Relaxed structures from a DFT study of TaH2(NH2)Cp2 adsorbed on N-terminated ε-TaN(10-11)

They can include metastable forms and reference structures, such as a clean host or a free molecule. Learned potentials proposed many of the starting structures, and made any amorphous part.

A slab (C10H14N85Ta85), relaxed in rev-vdW-DF2 with the first 98 atoms held:
194
Lattice="14.9646 0 0 -5.2147 13.088 0 0 0 27.5" pbc="T T F"
N 11.251 1.442 6
N 1.955 3.312 6
N 7.623 5.182 6
N -1.673 7.051 6
N 3.996 8.921 6
N 9.664 10.791 6
N 0.368 12.661 6
Ta 7.607 0.112 6.553
Ta 13.276 1.981 6.553
Ta 3.98 3.851 6.553
Ta 9.648 5.721 6.553
Ta 0.352 7.59 6.553
Ta 6.02 9.46 6.553
Ta -3.276 11.33 6.553
N 3.023 0.073 6.961
Ta 1.599 1.541 6.961
N 8.692 1.943 6.961
Ta 7.267 3.411 6.961
N -0.604 3.812 6.961
Ta -2.029 5.281 6.961
N 5.064 5.682 6.961
Ta 3.64 7.15 6.961
N 10.732 7.552 6.961
Ta 9.308 9.02 6.961
N 1.436 9.422 6.961
Ta 0.012 10.89 6.961
N 7.105 11.291 6.961
Ta 5.68 12.76 6.961
Ta 4.886 1.101 7.369
Ta 10.555 2.971 7.369
Ta 1.259 4.841 7.369
Ta 6.927 6.711 7.369
Ta -2.369 8.58 7.369
Ta 3.3 10.45 7.369
Ta 8.968 12.32 7.369
N -0.182 1.239 7.922
N 5.487 3.109 7.922
N 11.155 4.979 7.922
N 1.859 6.848 7.922
N 7.527 8.718 7.922
N -1.769 10.588 7.922
N 3.9 12.457 7.922
N 6.716 0.673 8.447
N 12.385 2.542 8.447
N 3.089 4.412 8.447
N 8.757 6.282 8.447
N -0.539 8.151 8.447
N 5.129 10.021 8.447
N -4.167 11.891 8.447
Ta 8.741 1.212 9
Ta -0.555 3.081 9
Ta 5.113 4.951 9
Ta 10.782 6.821 9
Ta 1.486 8.69 9
Ta 7.154 10.56 9
Ta -2.142 12.43 9
Ta 12.029 0.772 9.408
N 4.157 1.173 9.408
Ta 2.733 2.641 9.408
N 9.826 3.043 9.408
Ta 8.401 4.511 9.408
N 0.529 4.912 9.408
Ta -0.895 6.381 9.408
N 6.198 6.782 9.408
Ta 4.773 8.251 9.408
N -3.098 8.652 9.408
Ta 10.442 10.12 9.408
N 2.57 10.521 9.408
Ta 1.146 11.99 9.408
N 8.239 12.391 9.408
Ta 0.352 0.332 9.816
Ta 6.02 2.201 9.816
Ta 11.689 4.071 9.816
Ta 2.393 5.941 9.816
Ta 8.061 7.811 9.816
Ta -1.235 9.68 9.816
Ta 4.433 11.55 9.816
N 10.248 0.469 10.369
N 0.952 2.339 10.369
N 6.62 4.209 10.369
N 12.289 6.078 10.369
N 2.993 7.948 10.369
N 8.661 9.818 10.369
N -0.635 11.688 10.369
N 7.85 1.772 10.894
N -1.446 3.642 10.894
N 4.223 5.512 10.894
N 9.891 7.382 10.894
N 0.595 9.251 10.894
N 6.263 11.121 10.894
N -3.033 12.991 10.894
Ta 4.206 0.442 11.447
Ta 9.875 2.312 11.447
Ta 0.579 4.181 11.447
Ta 6.247 6.051 11.447
Ta -3.049 7.921 11.447
Ta 2.619 9.79 11.447
Ta 8.288 11.66 11.447
N 14.586 0.421 11.815
Ta 3.88 3.734 11.85
Ta 0.253 7.474 11.85
Ta 5.908 9.34 11.833
Ta 13.161 1.876 11.86
N 5.29 2.263 11.857
N 10.969 4.131 11.86
Ta 9.553 5.602 11.855
N 1.667 6.005 11.85
N 7.335 7.874 11.853
N -1.965 9.747 11.864
Ta -3.38 11.22 11.865
N 3.716 11.621 11.866
Ta 2.296 13.085 11.85
Ta 1.506 1.446 12.259
Ta 7.154 3.295 12.267
Ta 12.824 5.166 12.267
Ta 3.526 7.039 12.263
Ta 9.201 8.91 12.262
Ta -0.1 10.779 12.267
Ta 5.577 12.659 12.288
N 11.376 1.566 12.811
N 2.096 3.453 12.794
N 7.764 5.307 12.792
N -1.535 7.184 12.791
N 4.132 9.054 12.789
N 9.794 10.921 12.78
N 0.512 12.794 12.793
N 8.972 2.831 13.336
N -0.325 4.694 13.336
N 5.344 6.567 13.332
N 1.713 10.309 13.34
N 3.314 0.951 13.377
N 11.014 8.42 13.353
N 7.4 12.182 13.387
Ta 9.499 12.823 13.822
Ta 5.378 1.591 13.932
Ta 11.072 3.434 13.937
Ta 1.761 5.346 13.917
Ta 7.409 7.202 13.927
Ta -1.89 9.09 13.938
Ta 3.793 10.95 13.937
N 0.775 1.546 14.245
Ta 8.556 1.04 14.274
Ta -0.695 2.926 14.31
N 6.433 3.413 14.326
Ta 4.932 4.766 14.257
N 12.116 5.275 14.327
Ta 10.608 6.621 14.269
N 2.805 7.166 14.316
Ta 1.302 8.512 14.272
N 8.449 8.994 14.284
Ta 6.972 10.347 14.272
N -0.853 10.924 14.317
Ta -2.369 12.251 14.302
N 4.833 12.776 14.317
Ta 8.325 4.476 14.594
Ta -0.971 6.353 14.587
Ta 4.696 8.219 14.59
Ta 10.295 10.064 14.645
Ta 1.056 11.961 14.599
Ta 11.953 0.679 14.723
Ta 2.629 2.589 14.688
N 3.188 4.46 15.136
N 6.809 0.691 15.167
N 12.487 2.554 15.156
N 8.844 6.303 15.159
N -0.459 8.188 15.155
N 5.204 10.034 15.175
N -4.17 11.974 15.278
H 13.871 0.281 15.37
H 7.622 10.993 15.978
H 10.298 8.914 16.488
Ta 9.056 11.873 16.632
N 7.01 13.008 16.82
H 0.923 4.289 16.867
C 2.114 2.379 17.004
C 0.925 3.207 16.963
C 9.834 9.811 17.035
H 6.273 12.366 17.129
C -0.182 2.393 17.224
H 3.129 2.757 17.175
H 7.676 9.18 17.288
C 1.7 1.072 17.37
H 13.761 2.743 17.357
H 12.223 0.709 17.477
C 0.294 1.056 17.483
H 2.375 0.24 17.567
C 8.504 9.794 17.634
H -3.277 10.902 17.733
C 10.628 10.704 17.871
H 14.715 0.395 18.18
C 8.492 10.681 18.738
C 9.786 11.237 18.885
H 7.626 10.916 19.353
H 10.087 11.948 19.651

A slab (C10H14N85Ta85), relaxed in rev-vdW-DF2 with the first 98 atoms held:
194
Lattice="14.9646 0 0 -5.2147 13.088 0 0 0 27.5" pbc="T T F"
N 11.251 1.442 6
N 1.955 3.312 6
N 7.623 5.182 6
N -1.673 7.051 6
N 3.996 8.921 6
N 9.664 10.791 6
N 0.368 12.661 6
Ta 7.607 0.112 6.553
Ta 13.276 1.981 6.553
Ta 3.98 3.851 6.553
Ta 9.648 5.721 6.553
Ta 0.352 7.59 6.553
Ta 6.02 9.46 6.553
Ta -3.276 11.33 6.553
N 3.023 0.073 6.961
Ta 1.599 1.541 6.961
N 8.692 1.943 6.961
Ta 7.267 3.411 6.961
N -0.604 3.812 6.961
Ta -2.029 5.281 6.961
N 5.064 5.682 6.961
Ta 3.64 7.15 6.961
N 10.732 7.552 6.961
Ta 9.308 9.02 6.961
N 1.436 9.422 6.961
Ta 0.012 10.89 6.961
N 7.105 11.291 6.961
Ta 5.68 12.76 6.961
Ta 4.886 1.101 7.369
Ta 10.555 2.971 7.369
Ta 1.259 4.841 7.369
Ta 6.927 6.711 7.369
Ta -2.369 8.58 7.369
Ta 3.3 10.45 7.369
Ta 8.968 12.32 7.369
N -0.182 1.239 7.922
N 5.487 3.109 7.922
N 11.155 4.979 7.922
N 1.859 6.848 7.922
N 7.527 8.718 7.922
N -1.769 10.588 7.922
N 3.9 12.457 7.922
N 6.716 0.673 8.447
N 12.385 2.542 8.447
N 3.089 4.412 8.447
N 8.757 6.282 8.447
N -0.539 8.151 8.447
N 5.129 10.021 8.447
N -4.167 11.891 8.447
Ta 8.741 1.212 9
Ta -0.555 3.081 9
Ta 5.113 4.951 9
Ta 10.782 6.821 9
Ta 1.486 8.69 9
Ta 7.154 10.56 9
Ta -2.142 12.43 9
Ta 12.029 0.772 9.408
N 4.157 1.173 9.408
Ta 2.733 2.641 9.408
N 9.826 3.043 9.408
Ta 8.401 4.511 9.408
N 0.529 4.912 9.408
Ta -0.895 6.381 9.408
N 6.198 6.782 9.408
Ta 4.773 8.251 9.408
N -3.098 8.652 9.408
Ta 10.442 10.12 9.408
N 2.57 10.521 9.408
Ta 1.146 11.99 9.408
N 8.239 12.391 9.408
Ta 0.352 0.332 9.816
Ta 6.02 2.201 9.816
Ta 11.689 4.071 9.816
Ta 2.393 5.941 9.816
Ta 8.061 7.811 9.816
Ta -1.235 9.68 9.816
Ta 4.433 11.55 9.816
N 10.248 0.469 10.369
N 0.952 2.339 10.369
N 6.62 4.209 10.369
N 12.289 6.078 10.369
N 2.993 7.948 10.369
N 8.661 9.818 10.369
N -0.635 11.688 10.369
N 7.85 1.772 10.894
N -1.446 3.642 10.894
N 4.223 5.512 10.894
N 9.891 7.382 10.894
N 0.595 9.251 10.894
N 6.263 11.121 10.894
N -3.033 12.991 10.894
Ta 4.206 0.442 11.447
Ta 9.875 2.312 11.447
Ta 0.579 4.181 11.447
Ta 6.247 6.051 11.447
Ta -3.049 7.921 11.447
Ta 2.619 9.79 11.447
Ta 8.288 11.66 11.447
Ta 9.539 5.604 11.843
N -1.968 9.775 11.8
Ta -3.4 11.223 11.844
N 14.594 0.39 11.862
Ta 13.181 1.863 11.857
N 5.298 2.263 11.858
Ta 3.885 3.734 11.852
N 10.964 4.138 11.858
N 1.667 6.002 11.861
Ta 0.255 7.477 11.859
N 7.345 7.88 11.867
Ta 5.925 9.345 11.851
N 3.699 11.614 11.862
Ta 2.286 13.085 11.86
Ta -0.08 10.803 12.246
Ta 1.482 1.433 12.262
Ta 7.154 3.296 12.268
Ta 12.832 5.173 12.271
Ta 3.533 7.034 12.265
Ta 9.204 8.919 12.288
Ta 5.563 12.645 12.27
N 11.392 1.569 12.796
N 2.095 3.445 12.791
N 7.761 5.31 12.795
N -1.535 7.181 12.779
N 4.142 9.052 12.792
N 9.786 10.912 12.81
N 0.505 12.8 12.812
N 3.3 0.985 13.313
N 8.971 2.818 13.34
N 5.347 6.565 13.339
N 7.381 12.177 13.337
N -0.322 4.685 13.362
N 11.032 8.444 13.39
N 1.723 10.305 13.374
Ta -1.832 9.087 13.788
Ta 5.391 1.585 13.938
Ta 11.04 3.468 13.931
Ta 1.741 5.339 13.938
Ta 7.427 7.207 13.939
Ta 3.786 10.934 13.939
Ta 9.473 12.786 13.941
N -0.866 10.922 14.189
Ta -2.321 12.29 14.218
Ta 8.547 1.018 14.279
N 0.779 1.533 14.326
Ta -0.725 2.883 14.271
N 6.432 3.409 14.325
Ta 4.936 4.767 14.273
N 12.083 5.27 14.305
Ta 10.609 6.617 14.306
N 2.801 7.159 14.316
Ta 1.303 8.499 14.269
N 8.468 9.035 14.323
Ta 6.972 10.387 14.278
N 4.837 12.765 14.327
Ta 11.955 0.739 14.596
Ta 2.657 2.609 14.59
Ta 8.327 4.474 14.596
Ta 4.688 8.217 14.597
Ta -1.025 6.352 14.657
Ta 10.369 10.025 14.722
Ta 1.012 11.904 14.737
N -4.032 11.912 15.143
N 6.796 0.664 15.167
N 12.474 2.566 15.156
N 3.176 4.442 15.156
N 8.833 6.292 15.183
N -0.5 8.278 15.229
N 5.223 10.039 15.167
H -2.691 9.611 15.303
H 11.337 7.416 15.968
H 0.848 10.094 16.145
H -1.944 10.944 16.516
H -1.041 5.285 16.584
Ta -2.15 8.296 16.649
C 0.291 10.82 16.808
N 10.74 9.437 16.854
C -1.42 6.227 17.108
C -1.135 10.605 17.175
H 10.053 8.795 17.262
H 10.758 10.274 17.449
H 11.374 5.732 17.535
H 0.521 7.277 17.619
C 12.251 6.324 17.782
C -0.531 7.122 17.842
C 0.971 11.167 17.999
H 2.054 11.248 18.091
C -1.231 11.03 18.538
C -2.606 7.279 18.828
C -1.278 7.772 18.857
C 0.035 11.341 19.039
H -2.17 11.138 19.082
H 11.548 7.601 19.478
H -0.895 8.541 19.523
H 0.265 11.664 20.053
